Relaxed structures from a DFT study of interstitial H in amorphous In-Zn oxide (In:Zn = 2:1)

They can include metastable forms and reference structures, such as a clean host or a free molecule. Learned potentials proposed many of the starting structures, and made any amorphous part.

A periodic cell (HIn48O96Zn24, charge +1), relaxed in HSE06:
169
Lattice="13.0123 0 0 0 13.0123 0 0 0 13.0123" pbc="T T T"
Zn 5.774 5.428 0.509
O 3.671 1.355 0.649
O 10.861 6.548 0.612
In 2.809 12.353 0.658
In 4.223 9.395 0.834
In 9.251 2.844 0.852
O 2.752 7.95 0.882
O 7.338 6.47 1.04
O 7.714 11.078 1.01
O 0.96 5.602 1.065
O 0.809 2.367 1.197
Zn 9.688 10.903 1.171
Zn 7.19 0.03 1.37
Zn 1.238 9.28 1.367
O 0.224 12.097 1.366
In 12.21 1.004 1.521
O 4.106 5.657 1.6
In 7.464 8.814 1.588
O 11.18 2.871 1.702
O 2.755 10.565 1.818
In 12.999 4.066 2.149
O 10.48 12.613 2.111
O 8.264 1.375 2.197
O 10.891 9.765 2.264
In 11.263 7.501 2.358
O 8.668 4.007 2.525
O 5.446 9.189 2.54
In 2.292 6.74 2.58
O 0.428 7.92 2.556
O 5.666 12.754 2.588
In 4.383 1.34 2.687
O 5.536 3.058 2.656
O 2.627 0.12 2.772
O 9.04 7.815 2.785
In 8.169 5.949 2.985
In 12.082 11.44 2.972
Zn 6.007 11.017 3.19
Zn 7.323 2.683 3.262
O 11.52 5.326 3.31
Zn 10.463 3.675 3.437
In 4.699 4.757 3.435
Zn 9.425 0.507 3.539
O 7.72 10.108 3.639
O 12.585 0.578 3.713
O 6.31 6.073 3.811
In 2.691 11.364 3.837
O 0.586 3.268 3.961
O 2.735 5.325 3.999
O 0.805 10.523 3.983
In 1.514 1.417 4.073
In 9.769 9.428 4.074
O 2.769 7.982 4.326
Zn 4.621 8.765 4.286
O 3.533 2.148 4.47
O 11.329 7.989 4.453
O 10.076 2.189 4.641
In 0.545 8.302 4.605
O 4.463 10.768 4.734
O 11.202 10.975 4.823
O 8.885 5.604 5.009
Zn 1.194 4.574 5.149
O 8.563 12.51 5.071
O 7.086 2.486 5.194
Zn 11.754 1.446 5.361
In 11.088 6.149 5.445
Zn 7.488 10.655 5.451
O 1.728 12.854 5.531
O 0.259 6.37 5.62
O 4.946 4.735 5.657
In 5.055 2.535 5.811
In 3.443 6.405 5.815
In 0.075 11.375 5.827
In 6.757 6.037 5.874
O 5.208 7.659 5.861
In 8.933 3.647 6.029
O 9.097 9.713 6.031
In 7.531 0.689 6.435
O 10.88 4.343 6.43
O 0.585 9.317 6.369
In 10.013 11.677 6.475
O 5.448 0.411 6.575
O 0.068 2.247 6.629
Zn 4.876 11.564 6.57
O 2.266 4.891 6.729
O 11.753 12.861 6.743
O 6.59 10.506 7.137
O 7.541 4.724 7.315
In 1.214 0.648 7.424
O 8.601 2.173 7.431
O 10.863 7.366 7.42
Zn 1.016 6.397 7.465
Zn 12.14 8.851 7.538
O 2.708 7.527 7.552
O 7.476 7.468 7.56
In 5.606 8.696 7.643
In 9.246 8.632 7.745
O 4.057 10.236 7.797
O 0.939 11.456 7.779
O 5.018 2.8 7.898
In 12.057 3.537 7.859
Zn 3.321 3.884 7.938
In 2.054 9.609 7.885
O 11.007 10.362 7.913
O 8.603 12.484 7.872
O 2.491 2.065 8.413
Zn 6.914 3.202 8.476
O 0.071 5.15 8.674
O 0.315 7.981 8.857
In 12.003 11.892 8.872
Zn 9.359 1.36 9.001
In 4.481 1.066 9.05
In 7.871 5.964 9.074
In 7.455 11.224 9.1
O 0.265 0.536 9.276
H 2.003 2.158 9.258
O 5.163 7.538 9.29
In 11.622 6.638 9.444
O 3.132 12.498 9.354
O 11 2.87 9.541
O 3.168 5.029 9.51
O 9.864 5.565 9.459
O 8.74 9.566 9.482
In 3.166 7.182 9.616
O 5.844 12.586 9.578
O 10.614 0.161 9.908
O 7.709 2.065 9.922
O 6.589 4.559 9.946
O 2.585 9.315 9.974
In 4.167 10.867 10.024
Zn 1.542 12.462 10.346
O 6.017 9.993 10.37
In 1.203 4.743 10.519
O 0.08 11.038 10.487
In 12.191 1.597 10.67
O 4.407 2.198 10.795
O 0.918 2.705 10.831
Zn 10.458 4.303 10.803
O 11.434 8.24 10.792
In 0.542 8.871 10.82
Zn 7.002 0.609 10.896
In 4.695 4.302 10.884
O 7.929 7.046 10.9
In 6.102 7.92 11.131
O 8.075 11.851 11.077
O 12.218 5.253 11.188
O 1.7 6.824 11.156
In 9.773 9.368 11.266
Zn 7.618 3.453 11.359
O 4.778 6.339 11.846
In 9.764 12.889 11.819
O 2.766 4.197 12.076
O 1.605 0.071 12.171
O 8.851 1.615 12.32
O 9.158 4.397 12.273
In 6.431 11.105 12.275
O 11.743 0.593 12.432
O 10.557 11.023 12.363
O 4.179 11.067 12.424
In 12.658 11.526 12.492
Zn 5.213 1.884 12.592
In 2.064 2.24 12.552
O 6.028 3.694 12.575
O 6.256 0.233 12.657
In 8.957 6.53 12.688
O 0.417 9.589 12.739
In 2.885 6.11 12.85
Zn 12.499 6.068 12.856
O 6.051 9.012 12.922
O 8.911 8.656 12.982

A periodic cell (HIn48O96Zn24, charge -1), relaxed in r2SCAN:
169
Lattice="13.0123 0 0 0 13.0123 0 0 0 13.0123" pbc="T T T"
O 8.885 8.625 0.045
O 3.722 1.357 0.603
O 10.819 6.541 0.643
In 2.846 12.344 0.667
In 9.247 2.824 0.881
In 4.221 9.379 0.854
O 7.761 11.1 0.948
Zn 5.789 4.878 0.977
O 2.756 7.92 0.964
O 0.931 5.576 1.085
O 7.227 6.258 1.093
Zn 9.709 10.927 1.162
Zn 7.25 0.018 1.317
Zn 1.233 9.262 1.416
O 0.241 12.106 1.396
O 0.947 2.289 1.533
In 12.18 1.003 1.56
In 7.456 8.926 1.644
O 11.222 2.912 1.657
O 4.016 5.503 1.7
O 2.747 10.547 1.834
O 10.457 12.626 2.117
O 8.222 1.38 2.23
In 12.983 4.096 2.225
O 10.854 9.766 2.275
O 5.641 3.17 2.407
In 11.206 7.502 2.392
O 5.623 12.637 2.37
O 8.69 4.022 2.544
In 4.537 1.343 2.587
In 2.263 6.685 2.64
O 0.39 7.907 2.577
O 5.449 9.142 2.568
O 2.738 0.131 2.733
O 8.942 7.83 2.839
In 12.07 11.434 2.982
In 8.056 5.947 3.054
Zn 7.33 2.731 3.32
O 11.504 5.385 3.336
Zn 5.903 11.029 3.293
Zn 10.47 3.734 3.44
Zn 9.427 0.54 3.575
In 4.491 4.47 3.635
O 7.693 10.213 3.632
O 12.588 0.563 3.722
In 1.525 1.489 3.845
O 6.186 5.788 3.897
In 2.671 11.405 3.857
O 0.789 10.511 3.976
O 0.433 3.267 4.08
O 2.582 5.272 4.105
In 9.724 9.489 4.101
O 3.624 2.381 4.212
Zn 4.579 8.669 4.267
O 2.715 7.95 4.366
O 10.156 2.202 4.546
O 11.272 8.038 4.48
In 0.502 8.335 4.639
O 4.41 10.636 4.689
O 11.189 11.017 4.845
O 8.844 5.617 5.05
O 8.581 12.578 5.098
O 7.063 2.595 5.205
Zn 1.03 4.552 5.295
Zn 11.82 1.538 5.375
O 1.778 12.911 5.393
In 11.038 6.204 5.496
Zn 7.483 10.857 5.45
O 0.204 6.433 5.694
O 5.51 0.121 5.783
O 5.157 7.564 5.836
In 0.096 11.487 5.804
O 4.786 4.579 5.86
In 6.645 5.858 5.946
In 3.34 6.386 5.883
In 4.876 2.245 5.961
In 8.951 3.621 6.018
O 9.059 9.813 6.046
O 10.919 4.349 6.383
O 0.538 9.396 6.396
In 7.49 0.787 6.495
Zn 4.842 11.513 6.491
In 10.012 11.782 6.526
O 0.147 2.293 6.682
O 11.775 12.935 6.745
O 2.113 4.919 6.829
O 6.567 10.472 7.116
O 9.104 1.99 7.223
In 1.495 0.765 7.391
O 7.581 4.646 7.4
O 10.835 7.421 7.431
O 3.234 1.942 7.492
O 7.453 7.42 7.498
Zn 0.963 6.452 7.569
O 2.698 7.547 7.622
In 5.567 8.669 7.585
Zn 12.085 8.942 7.572
O 6.013 1.817 7.721
In 9.174 8.643 7.694
O 1.027 11.575 7.732
O 4.033 10.266 7.775
In 12.015 3.524 7.878
Zn 3.372 3.991 7.893
In 2.024 9.614 7.909
O 8.527 12.481 7.907
O 11.013 10.471 7.969
H 4.855 3.856 8.511
Zn 6.832 3.276 8.603
O 12.971 5.188 8.717
In 12.141 12.017 8.817
O 0.283 8.05 8.86
In 4.526 1.07 9.03
Zn 9.449 1.424 8.984
In 7.843 6.019 9.097
In 7.416 11.175 9.08
O 5.212 7.484 9.212
O 0.419 0.742 9.254
O 3.112 12.555 9.322
O 9.823 5.565 9.451
In 11.554 6.691 9.473
O 8.677 9.499 9.473
O 10.979 2.901 9.591
O 2.919 5.065 9.558
O 5.818 12.519 9.668
In 3.197 7.179 9.756
O 10.693 0.184 9.91
O 7.84 2.122 9.94
O 2.596 9.319 10.004
In 4.147 10.899 10.014
O 6.615 4.62 10.061
O 5.984 9.954 10.375
Zn 1.587 12.612 10.394
O 0.162 11.127 10.478
In 1.078 4.792 10.591
In 12.193 1.614 10.703
O 4.352 2.216 10.72
Zn 7.101 0.616 10.832
In 4.614 4.338 10.81
Zn 10.419 4.328 10.829
O 11.408 8.309 10.807
In 0.534 8.878 10.855
O 7.935 7.088 10.951
O 8.116 11.804 11.047
In 6.062 7.907 11.128
O 12.092 5.363 11.22
O 0.629 2.896 11.314
O 1.554 6.869 11.287
In 9.687 9.343 11.289
Zn 7.615 3.47 11.4
O 4.49 6.509 11.573
In 9.792 12.85 11.806
O 2.819 4.179 12.13
O 1.595 0.134 12.229
In 6.415 11.113 12.239
O 9.141 4.372 12.313
O 8.849 1.549 12.372
Zn 5.2 1.819 12.448
O 10.583 10.983 12.367
O 4.158 11.068 12.411
O 11.744 0.575 12.478
O 5.965 3.634 12.515
In 12.69 11.551 12.496
O 6.301 0.232 12.584
In 2.04 2.296 12.718
In 8.863 6.487 12.783
O 0.449 9.622 12.774
In 2.894 6.092 12.908
Zn 12.487 6.123 12.889
O 6.055 9.019 12.941

A periodic cell (HIn48O96Zn24, charge -1), relaxed in HSE06:
169
Lattice="13.0123 0 0 0 13.0123 0 0 0 13.0123" pbc="T T T"
O 8.862 8.614 0.012
O 3.718 1.375 0.605
In 2.911 12.351 0.643
O 10.802 6.566 0.653
In 9.243 2.812 0.883
In 4.228 9.378 0.862
Zn 5.777 4.88 0.977
O 2.769 7.916 0.969
O 7.749 11.093 0.95
O 0.921 5.57 1.104
O 7.233 6.242 1.099
Zn 9.709 10.962 1.172
Zn 7.238 0.039 1.294
Zn 1.24 9.258 1.397
O 0.18 12.091 1.401
In 12.168 0.993 1.548
O 0.917 2.289 1.507
In 7.46 8.939 1.632
O 11.212 2.9 1.655
O 4.004 5.506 1.701
O 2.748 10.562 1.811
O 10.448 12.637 2.135
O 8.209 1.388 2.239
In 12.974 4.08 2.224
O 10.83 9.773 2.293
O 5.623 3.173 2.418
In 11.2 7.51 2.399
O 5.613 12.659 2.366
O 8.682 4.03 2.525
In 4.526 1.353 2.586
In 2.258 6.683 2.634
O 0.389 7.916 2.582
O 5.457 9.153 2.563
O 2.73 0.137 2.718
O 8.917 7.838 2.836
In 12.046 11.443 3.001
In 8.052 5.95 3.055
Zn 7.321 2.747 3.322
O 11.515 5.376 3.331
Zn 5.909 11.042 3.281
Zn 10.449 3.744 3.424
Zn 9.411 0.558 3.587
In 4.492 4.468 3.643
O 12.579 0.58 3.708
O 7.691 10.225 3.654
In 1.517 1.475 3.835
In 2.652 11.411 3.825
O 6.199 5.766 3.907
O 0.784 10.523 3.981
O 0.481 3.268 4.061
O 2.604 5.291 4.102
In 9.712 9.484 4.106
O 3.64 2.363 4.222
Zn 4.564 8.684 4.265
O 2.708 7.944 4.359
O 11.258 8.025 4.471
O 10.151 2.227 4.565
In 0.5 8.336 4.636
O 4.383 10.652 4.665
O 11.197 11.004 4.857
O 8.856 5.598 5.034
O 8.605 12.586 5.123
O 7.066 2.587 5.212
Zn 1.042 4.576 5.27
Zn 11.819 1.531 5.374
O 1.753 12.923 5.381
In 11.033 6.2 5.492
Zn 7.514 10.866 5.479
O 0.191 6.44 5.686
O 5.538 0.108 5.801
O 5.153 7.554 5.836
In 0.102 11.475 5.811
O 4.784 4.574 5.852
In 6.631 5.829 5.947
In 3.341 6.389 5.882
In 4.887 2.223 5.962
In 8.953 3.614 6.02
O 9.082 9.798 6.058
O 10.9 4.373 6.416
O 0.543 9.388 6.393
In 7.496 0.78 6.513
Zn 4.854 11.488 6.475
In 10.03 11.774 6.537
O 0.122 2.307 6.701
O 11.791 12.928 6.733
O 2.116 4.93 6.817
O 6.573 10.434 7.128
O 9.068 2.005 7.25
In 1.469 0.779 7.366
O 7.587 4.648 7.393
O 10.822 7.432 7.438
O 3.228 1.906 7.488
O 7.441 7.399 7.521
Zn 0.961 6.453 7.563
O 2.692 7.544 7.621
In 5.562 8.65 7.578
Zn 12.078 8.946 7.57
O 6.003 1.814 7.722
In 9.149 8.622 7.696
O 1.048 11.576 7.721
O 4.033 10.249 7.765
In 12.018 3.556 7.884
Zn 3.343 3.972 7.895
In 2.029 9.608 7.902
O 8.523 12.447 7.886
O 11.046 10.498 7.97
H 4.832 3.848 8.519
Zn 6.855 3.257 8.597
O 12.971 5.201 8.731
In 12.166 12.022 8.814
O 0.276 8.056 8.865
In 4.526 1.055 9.027
Zn 9.475 1.479 9.007
In 7.85 5.999 9.103
In 7.435 11.163 9.084
O 0.44 0.73 9.249
O 5.181 7.535 9.231
O 3.147 12.531 9.376
O 9.829 5.59 9.476
In 11.56 6.703 9.478
O 8.71 9.495 9.478
O 11.01 2.913 9.598
O 2.902 5.072 9.565
O 5.842 12.511 9.632
In 3.187 7.178 9.757
O 10.713 0.199 9.893
O 7.856 2.131 9.972
O 6.597 4.615 10.034
O 2.593 9.321 9.989
In 4.175 10.871 9.985
O 6 9.96 10.395
Zn 1.598 12.602 10.405
O 0.158 11.136 10.485
In 1.082 4.801 10.605
In 12.219 1.609 10.688
O 4.375 2.218 10.696
Zn 7.105 0.599 10.817
In 4.601 4.332 10.79
Zn 10.438 4.345 10.84
O 11.419 8.312 10.809
In 0.541 8.885 10.846
O 7.893 7.043 10.959
O 8.126 11.805 11.045
In 6.053 7.903 11.137
O 12.111 5.374 11.232
O 0.651 2.889 11.287
O 1.568 6.877 11.29
In 9.712 9.347 11.297
Zn 7.592 3.504 11.398
O 4.485 6.5 11.565
In 9.813 12.85 11.774
O 2.81 4.178 12.135
O 1.618 0.125 12.249
In 6.425 11.109 12.238
O 9.14 4.362 12.316
O 8.858 1.495 12.424
Zn 5.189 1.826 12.436
O 10.579 10.992 12.37
O 4.188 11.057 12.431
O 11.762 0.573 12.454
O 5.945 3.647 12.504
In 12.691 11.544 12.5
O 6.285 0.227 12.565
In 2.025 2.296 12.724
In 8.846 6.483 12.786
O 0.448 9.618 12.757
In 2.904 6.089 12.906
Zn 12.473 6.133 12.91
O 6.048 9.007 12.944

A periodic cell (HIn48O96Zn24, charge -1), relaxed in r2SCAN:
169
Lattice="13.0123 0 0 0 13.0123 0 0 0 13.0123" pbc="T T T"
O 8.864 8.619 0.019
O 3.679 1.385 0.574
O 10.845 6.559 0.639
In 2.732 12.357 0.661
In 9.262 2.838 0.925
In 4.204 9.413 0.88
Zn 5.798 4.844 0.988
O 2.789 7.92 0.997
O 7.775 11.112 0.953
O 7.233 6.219 1.086
O 0.971 5.547 1.165
Zn 9.723 10.96 1.171
Zn 7.285 0.037 1.318
Zn 1.234 9.236 1.392
O 0.269 12.134 1.364
In 12.2 1.02 1.54
O 0.957 2.31 1.493
O 3.996 5.436 1.635
In 7.472 8.96 1.649
O 11.219 2.903 1.711
O 2.723 10.564 1.849
O 10.477 12.641 2.126
In 12.96 4.108 2.204
O 8.239 1.38 2.272
O 10.858 9.784 2.27
O 5.64 3.16 2.393
In 11.199 7.494 2.401
O 5.67 12.675 2.411
In 4.526 1.345 2.535
O 8.695 4.02 2.589
In 2.219 6.65 2.619
O 0.365 7.927 2.57
O 5.452 9.175 2.587
O 2.736 0.141 2.721
O 8.92 7.846 2.838
In 8.036 5.952 3.049
In 12.094 11.446 2.965
Zn 7.316 2.726 3.319
Zn 5.899 11.043 3.298
O 11.482 5.395 3.359
Zn 10.478 3.73 3.491
Zn 9.44 0.541 3.598
In 4.45 4.444 3.603
O 7.711 10.259 3.627
O 12.604 0.575 3.704
In 1.532 1.516 3.821
O 6.156 5.715 3.891
In 2.67 11.424 3.86
O 0.789 10.533 3.98
O 0.403 3.269 4.071
O 2.569 5.255 4.105
In 9.731 9.514 4.093
O 3.627 2.374 4.185
O 2.692 7.941 4.328
Zn 4.533 8.684 4.25
O 11.256 8.061 4.478
O 10.141 2.193 4.61
In 0.495 8.351 4.631
O 4.404 10.658 4.707
O 11.196 11.053 4.833
O 8.829 5.649 5.03
O 8.58 12.624 5.145
O 7.04 2.578 5.2
Zn 11.861 1.557 5.344
Zn 0.946 4.587 5.28
Zn 7.498 10.897 5.439
O 1.777 12.943 5.386
In 11.014 6.224 5.493
O 0.173 6.466 5.694
In 3.301 6.372 5.845
O 5.141 7.556 5.793
In 0.103 11.49 5.808
O 5.497 0.138 5.886
In 4.901 2.252 5.922
O 4.705 4.537 5.907
In 6.6 5.869 5.928
In 8.914 3.663 5.985
O 9.069 9.848 6.041
O 10.893 4.342 6.339
O 0.543 9.405 6.396
In 7.451 0.803 6.54
Zn 4.818 11.507 6.527
In 10.031 11.787 6.527
O 0.14 2.322 6.679
O 2.005 4.955 6.831
O 11.785 12.956 6.757
O 6.589 10.528 7.107
In 1.467 0.785 7.371
O 8.858 2.168 7.387
O 7.535 4.694 7.354
O 7.476 7.445 7.392
O 10.838 7.433 7.42
O 3.232 1.95 7.478
O 2.739 7.559 7.524
In 5.626 8.695 7.502
Zn 0.917 6.481 7.606
Zn 12.091 8.947 7.578
Zn 3.292 3.888 7.7
In 9.178 8.642 7.669
O 1.055 11.581 7.723
O 5.94 1.975 7.762
O 4.049 10.227 7.786
In 11.962 3.531 7.864
In 2.023 9.57 7.938
O 8.568 12.533 7.939
O 11.019 10.48 7.965
Zn 7.198 3.165 8.568
O 12.845 5.205 8.702
In 12.184 11.995 8.819
O 0.295 8.071 8.851
In 4.542 1.042 9.017
Zn 9.486 1.285 8.956
O 4.048 4.931 9.022
In 7.708 6.055 9.078
In 7.437 11.17 9.084
O 0.442 0.76 9.25
O 5.456 7.519 9.17
O 3.148 12.515 9.318
O 9.712 5.573 9.389
In 11.443 6.702 9.481
In 3.481 6.945 9.475
O 8.661 9.474 9.458
O 10.938 2.858 9.56
H 1.906 6.039 9.62
O 5.85 12.508 9.623
O 10.739 0.13 9.928
O 7.941 1.979 10.012
O 6.755 4.458 10.035
O 2.653 9.184 9.997
In 4.118 10.829 10.038
O 5.984 9.975 10.425
Zn 1.618 12.624 10.375
O 0.217 11.123 10.461
In 12.194 1.623 10.687
O 4.347 2.179 10.71
In 0.883 4.903 10.656
Zn 7.066 0.546 10.841
In 4.765 4.281 10.832
Zn 10.316 4.315 10.758
O 11.397 8.354 10.779
In 0.588 8.839 10.868
O 7.875 7.036 10.979
O 8.136 11.757 11.066
O 11.9 5.38 11.222
In 6.055 7.941 11.178
O 0.558 2.966 11.323
In 9.679 9.384 11.287
Zn 7.674 3.359 11.433
O 4.414 6.559 11.484
O 1.108 6.881 11.767
In 9.778 12.873 11.813
O 2.769 4.271 11.884
O 1.569 0.205 12.186
O 9.14 4.341 12.342
In 6.403 11.102 12.265
Zn 5.181 1.767 12.432
O 10.588 11.007 12.374
O 4.114 11.077 12.422
O 11.729 0.6 12.471
O 8.794 1.503 12.492
O 5.977 3.584 12.526
In 12.683 11.573 12.459
O 6.282 0.197 12.601
In 2.039 2.368 12.654
Zn 12.524 6.392 12.802
In 8.879 6.471 12.775
O 0.501 9.69 12.756
In 2.852 6.114 12.876
O 6.042 9.032 12.985

A periodic cell (HIn48O96Zn24, charge -1), relaxed in HSE06:
169
Lattice="13.0123 0 0 0 13.0123 0 0 0 13.0123" pbc="T T T"
O 3.672 1.41 0.573
O 10.822 6.575 0.645
In 2.82 12.364 0.631
In 9.243 2.795 0.933
In 4.213 9.409 0.885
O 7.769 11.105 0.943
Zn 5.775 4.845 0.993
O 2.797 7.923 1.01
O 7.235 6.193 1.094
Zn 7.332 0.113 1.21
O 0.955 5.544 1.197
Zn 9.725 11.006 1.186
Zn 1.24 9.241 1.375
O 0.2 12.121 1.375
In 12.176 1.006 1.534
O 0.918 2.308 1.472
O 3.978 5.448 1.643
In 7.483 8.976 1.625
O 11.2 2.889 1.705
O 2.729 10.584 1.823
In 12.943 4.092 2.208
O 10.465 12.653 2.161
O 8.214 1.402 2.33
O 10.831 9.791 2.287
O 5.69 12.707 2.347
O 5.624 3.176 2.394
In 11.192 7.497 2.404
In 4.539 1.351 2.525
O 8.683 4.037 2.559
In 2.21 6.656 2.618
O 0.358 7.943 2.575
O 5.47 9.194 2.573
O 2.743 0.151 2.701
O 8.889 7.852 2.83
In 12.069 11.452 2.986
In 8.025 5.956 3.056
Zn 5.931 11.081 3.247
Zn 7.302 2.768 3.336
O 11.49 5.385 3.357
Zn 10.442 3.743 3.468
Zn 9.416 0.56 3.625
In 4.443 4.438 3.614
O 7.718 10.274 3.645
O 12.601 0.594 3.696
In 1.531 1.503 3.802
In 2.659 11.433 3.825
O 6.165 5.676 3.918
O 0.79 10.551 3.984
O 0.463 3.275 4.052
O 2.598 5.286 4.107
In 9.72 9.508 4.097
O 3.658 2.359 4.186
Zn 4.531 8.713 4.24
O 2.687 7.952 4.318
O 11.238 8.046 4.465
O 10.139 2.229 4.635
In 0.487 8.361 4.628
O 4.396 10.688 4.666
O 11.208 11.034 4.849
O 8.846 5.626 5.014
O 7.046 2.575 5.22
O 8.606 12.623 5.184
Zn 11.861 1.553 5.343
Zn 0.964 4.614 5.258
O 1.766 12.961 5.373
In 11.012 6.218 5.486
Zn 7.525 10.896 5.461
O 0.162 6.48 5.683
In 3.293 6.403 5.839
O 5.141 7.55 5.788
In 0.115 11.488 5.81
O 5.535 0.123 5.894
In 4.925 2.218 5.916
O 4.697 4.524 5.928
In 6.578 5.836 5.944
In 8.925 3.659 6.001
O 9.093 9.828 6.056
O 10.877 4.371 6.387
O 0.538 9.405 6.392
Zn 4.835 11.484 6.5
In 10.053 11.773 6.544
In 7.466 0.793 6.559
O 0.122 2.335 6.691
O 11.803 12.948 6.746
O 2.013 4.979 6.814
O 6.599 10.489 7.117
In 1.458 0.811 7.343
O 8.834 2.176 7.414
O 7.548 4.692 7.352
O 7.455 7.42 7.426
O 10.823 7.437 7.433
O 3.243 1.934 7.466
O 2.732 7.57 7.519
In 5.611 8.681 7.497
Zn 3.329 3.9 7.642
Zn 0.916 6.487 7.602
Zn 12.079 8.95 7.58
In 9.149 8.613 7.671
O 1.083 11.588 7.707
O 5.942 1.962 7.766
O 4.047 10.217 7.768
In 11.979 3.556 7.871
In 2.022 9.574 7.928
O 8.583 12.52 7.942
O 11.05 10.506 7.975
Zn 7.213 3.135 8.574
O 12.855 5.213 8.719
In 12.219 11.999 8.811
O 0.286 8.08 8.854
In 4.546 1.023 9.008
Zn 9.503 1.307 8.97
O 3.977 4.936 9.038
In 7.722 6.027 9.084
In 7.458 11.156 9.084
O 0.472 0.751 9.235
O 5.403 7.565 9.182
O 9.717 5.59 9.434
O 3.19 12.492 9.378
In 11.453 6.701 9.488
In 3.458 6.95 9.475
O 8.689 9.462 9.464
O 10.976 2.859 9.56
H 1.867 6.095 9.648
O 5.893 12.516 9.569
O 10.766 0.138 9.911
O 6.702 4.453 9.988
O 2.638 9.2 9.981
In 4.136 10.794 10.014
O 8.001 2.011 10.1
O 5.992 9.981 10.433
Zn 1.63 12.617 10.383
O 0.213 11.139 10.468
In 12.226 1.612 10.667
O 4.355 2.188 10.67
In 0.893 4.907 10.674
Zn 7.084 0.533 10.819
In 4.719 4.282 10.816
Zn 10.341 4.308 10.77
O 11.406 8.341 10.783
In 0.591 8.832 10.865
O 7.809 6.955 10.999
O 8.147 11.748 11.055
O 11.919 5.372 11.233
In 6.038 7.935 11.178
O 0.59 2.952 11.284
In 9.709 9.382 11.296
Zn 7.611 3.45 11.422
O 4.39 6.565 11.482
O 1.107 6.882 11.792
In 9.808 12.85 11.772
O 2.749 4.273 11.91
O 1.591 0.186 12.21
O 9.134 4.286 12.346
In 6.411 11.097 12.261
O 11.741 0.606 12.445
Zn 5.153 1.773 12.398
O 10.596 11.002 12.38
O 4.137 11.058 12.434
O 6.227 0.184 12.542
O 5.934 3.607 12.506
In 12.695 11.569 12.466
O 8.746 1.286 12.688
In 2.011 2.363 12.669
O 0.5 9.685 12.739
Zn 12.514 6.384 12.818
In 8.857 6.452 12.784
In 2.85 6.12 12.884
O 8.838 8.592 12.987
O 6.037 9.022 12.978
